Relaxed crystal structures

AgCuAl2Se4 (I-42m), relaxed in HSE06:
{"group": "I-42m", "cell": {"a": 5.591, "c": 11.912}, "sites": [["Ag", "2a", 0, 0, 0], ["Cu", "2b", 0, 0, 0.5], ["Al", "4d", 0, 0.5, 0.25], ["Se", "8i", 0.236, 0.236, 0.3666]]}

Cs2AgVSe4 (Fddd), relaxed in HSE06:
{"group": "Fddd", "origin": 2, "cell": {"a": 6.115, "b": 18.676, "c": 27.868}, "sites": [["Ag", "8a", 0.125, 0.125, 0.125], ["V", "8b", 0.125, 0.125, 0.625], ["Cs", "16g", 0.125, 0.125, 0.469], ["Se", "32h", 0.4222, 0.1975, 0.1736]]}

Cs2AgVS4 (Fddd), relaxed in HSE06:
{"group": "Fddd", "origin": 2, "cell": {"a": 5.887, "b": 14.25, "c": 24.639}, "sites": [["Ag", "8a", 0.125, 0.125, 0.125], ["V", "8b", 0.125, 0.125, 0.625], ["Cs", "16g", 0.125, 0.125, 0.4465], ["S", "32h", 0.4252, 0.215, 0.0734]]}

K2AgVS4 (Fddd), relaxed in HSE06:
{"group": "Fddd", "origin": 2, "cell": {"a": 5.842, "b": 13.172, "c": 22.506}, "sites": [["Ag", "8a", 0.125, 0.125, 0.125], ["V", "8b", 0.125, 0.125, 0.625], ["K", "16g", 0.125, 0.125, 0.4444], ["S", "32h", 0.4256, 0.2233, 0.0687]]}

Cs4Ag2WSiS8 (C2), relaxed in HSE06:
{"group": "I2", "cell": {"a": 7.674, "b": 12.249, "c": 12.179, "beta": 113.01}, "sites": [["Si", "2a", 0, 0, 0], ["W", "2b", 0, 0.0035, 0.5], ["Ag", "4c", 0.0065, 0.0083, 0.2613], ["Cs", "2a", 0, 0.3487, 0], ["Cs", "2b", 0, 0.3755, 0.5], ["Cs", "4c", 0.028, 0.6501, 0.2612], ["S", "4c", 0.1746, 0.1013, 0.9409], ["S", "4c", 0.176, 0.9032, 0.1488], ["S", "4c", 0.1911, 0.1103, 0.4518], ["S", "4c", 0.1808, 0.8973, 0.6466]]}

Cs4Ag2TiWS8 (C2), relaxed in HSE06:
{"group": "I2", "cell": {"a": 7.763, "b": 12.397, "c": 11.867, "beta": 111.85}, "sites": [["Ti", "2a", 0, 0, 0], ["W", "2b", 0, 0.0083, 0.5], ["Ag", "4c", 0.0067, 0.0111, 0.2519], ["Cs", "2a", 0, 0.3496, 0], ["Cs", "2b", 0, 0.3756, 0.5], ["Cs", "4c", 0.0138, 0.654, 0.2622], ["S", "4c", 0.1878, 0.1077, 0.9405], ["S", "4c", 0.1888, 0.8984, 0.1578], ["S", "4c", 0.186, 0.1135, 0.4466], ["S", "4c", 0.1784, 0.9036, 0.6473]]}

Cs2AgW(SH)S4 (Pmm2), relaxed in HSE06:
{"group": "Pmm2", "cell": {"a": 7.541, "b": 7.576, "c": 6.081}, "sites": [["W", "1a", 0, 0, 0], ["Ag", "1a", 0, 0, 0.4998], ["S", "2e", 0.2414, 0, 0.2025], ["S", "2g", 0, 0.2403, 0.7976], ["Cs", "1c", 0.5, 0, 0.6855], ["Cs", "1b", 0, 0.5, 0.3152], ["S", "1d", 0.5, 0.5, 0.5086], ["H", "1d", 0.5, 0.5, 0.7297]]}

Cs4Ag2VPS8 (C2), relaxed in HSE06:
{"group": "I2", "cell": {"a": 7.603, "b": 12.174, "c": 12.239, "beta": 113.27}, "sites": [["P", "2a", 0, 0, 0], ["V", "2b", 0, -0.0037, 0.5], ["Ag", "4c", -0.0104, 0.01, 0.2627], ["Cs", "2a", 0, 0.3603, 0], ["Cs", "2b", 0, 0.3591, 0.5], ["Cs", "4c", 0.0162, 0.6484, 0.2473], ["S", "4c", 0.1708, 0.0979, 0.9458], ["S", "4c", 0.1668, 0.9061, 0.1418], ["S", "4c", 0.1875, 0.1022, 0.4531], ["S", "4c", 0.1812, 0.8927, 0.6435]]}

Cs4Ag2VPS8 (F222), relaxed in HSE06:
{"group": "F222", "cell": {"a": 6.181, "b": 13.987, "c": 24.465}, "sites": [["Ag", "4a", 0, 0, 0], ["V", "4b", 0, 0, 0.5], ["P", "4c", 0.25, 0.25, 0.25], ["Ag", "4d", 0.25, 0.25, 0.75], ["Cs", "8g", 0, 0, 0.3204], ["Cs", "8h", 0.25, 0.25, 0.4289], ["S", "16k", 0.3034, 0.0904, 0.9488], ["S", "16k", 0.4379, 0.6644, 0.7989]]}

Cs4Ag2TaVS8 (F222), relaxed in HSE06:
{"group": "F222", "cell": {"a": 5.964, "b": 14.361, "c": 24.88}, "sites": [["Ag", "4a", 0, 0, 0], ["V", "4b", 0, 0, 0.5], ["Ta", "4c", 0.25, 0.25, 0.25], ["Ag", "4d", 0.25, 0.25, 0.75], ["Cs", "8g", 0, 0, 0.3237], ["Cs", "8h", 0.25, 0.25, 0.4298], ["S", "16k", 0.3011, 0.0894, 0.9493], ["S", "16k", 0.4633, 0.6559, 0.8035]]}

Cs4Ag2VPS8 (P1), relaxed in r2SCAN:
{"group": "P1", "cell": {"a": 6.043, "b": 7.72, "c": 12.512, "alpha": 83.21, "beta": 76.1, "gamma": 64.36}, "sites": [["Ag", "1a", 0, 0, 0], ["V", "1a", 0.498, -0.0033, 0.0044], ["P", "1a", 0.7105, 0.528, 0.5024], ["Ag", "1a", 0.1644, 0.5228, 0.5918], ["Cs", "1a", 0.6112, 0.0366, 0.6471], ["Cs", "1a", 0.2427, -0.0263, 0.3624], ["Cs", "1a", 0.5913, 0.4895, 0.8652], ["Cs", "1a", 0.9586, 0.5277, 0.1549], ["S", "1a", 0.2322, 0.2063, 0.912], ["S", "1a", 0.3564, 0.7954, 0.0968], ["S", "1a", 0.5604, 0.1489, 0.1205], ["S", "1a", 0.8429, 0.8336, 0.8899], ["S", "1a", 0.9533, 0.3212, 0.5938], ["S", "1a", 0.8689, 0.7029, 0.42], ["S", "1a", 0.6181, 0.3939, 0.4033], ["S", "1a", 0.3914, 0.6975, 0.6155]]}

Cs4Ag2VPS8 (P1), relaxed in HSE06:
{"group": "P1", "cell": {"a": 6.149, "b": 7.734, "c": 12.622, "alpha": 83.55, "beta": 75.74, "gamma": 64.83}, "sites": [["Ag", "1a", 0, 0, 0], ["V", "1a", 0.4977, -0.0024, 0.0015], ["P", "1a", 0.7246, 0.5163, 0.4997], ["Ag", "1a", 0.1921, 0.5188, 0.5521], ["Cs", "1a", 0.6043, 0.036, 0.6454], ["Cs", "1a", 0.259, -0.0348, 0.3585], ["Cs", "1a", 0.615, 0.4814, 0.8585], ["Cs", "1a", 0.9619, 0.5282, 0.1497], ["S", "1a", 0.2382, 0.2047, 0.9127], ["S", "1a", 0.3615, 0.7949, 0.0901], ["S", "1a", 0.5571, 0.1471, 0.1171], ["S", "1a", 0.834, 0.8423, 0.887], ["S", "1a", 0.965, 0.3126, 0.5859], ["S", "1a", 0.8757, 0.6955, 0.4171], ["S", "1a", 0.6396, 0.3836, 0.397], ["S", "1a", 0.4113, 0.6775, 0.6115]]}

Cs4Ag2VPS8 (P1), relaxed in HSEsol:
{"group": "P1", "cell": {"a": 6.017, "b": 7.597, "c": 12.353, "alpha": 83.18, "beta": 75.51, "gamma": 64.25}, "sites": [["Ag", "1a", 0, 0, 0], ["V", "1a", 0.4976, -0.0025, 0.0033], ["P", "1a", 0.7181, 0.5223, 0.5028], ["Ag", "1a", 0.1836, 0.5241, 0.5591], ["Cs", "1a", 0.606, 0.0383, 0.6462], ["Cs", "1a", 0.2518, -0.0314, 0.3616], ["Cs", "1a", 0.6041, 0.485, 0.8624], ["Cs", "1a", 0.9599, 0.5302, 0.151], ["S", "1a", 0.2331, 0.2086, 0.9123], ["S", "1a", 0.3582, 0.7936, 0.0948], ["S", "1a", 0.5562, 0.1495, 0.1204], ["S", "1a", 0.8421, 0.8366, 0.8873], ["S", "1a", 0.9626, 0.3127, 0.5911], ["S", "1a", 0.8755, 0.701, 0.4174], ["S", "1a", 0.6287, 0.3897, 0.3991], ["S", "1a", 0.3981, 0.69, 0.6165]]}

Cs4Ag2VPS8 (P-1), relaxed in HSE06:
{"group": "P-1", "cell": {"a": 12.337, "b": 7.66, "c": 12.611, "alpha": 84.64, "beta": 75.97, "gamma": 65.96}, "sites": [["V", "2i", 0.187, 0.2405, 0.2531], ["P", "2i", 0.6839, 0.2615, 0.2457], ["Ag", "2i", 0.9501, 0.2541, 0.2472], ["Ag", "2i", 0.4206, 0.2265, 0.2665], ["Cs", "2i", 0.1046, 0.2439, 0.6111], ["Cs", "2i", 0.3048, 0.2198, 0.894], ["Cs", "2i", 0.6154, 0.2949, 0.6046], ["Cs", "2i", 0.7877, 0.2478, 0.892], ["S", "2i", 0.082, 0.4143, 0.1399], ["S", "2i", 0.103, 0.0711, 0.3589], ["S", "2i", 0.2065, 0.4332, 0.355], ["S", "2i", 0.3576, 0.0417, 0.159], ["S", "2i", 0.5683, 0.4075, 0.1464], ["S", "2i", 0.6029, 0.1083, 0.3541], ["S", "2i", 0.7163, 0.4442, 0.3309], ["S", "2i", 0.8487, 0.0801, 0.156]]}
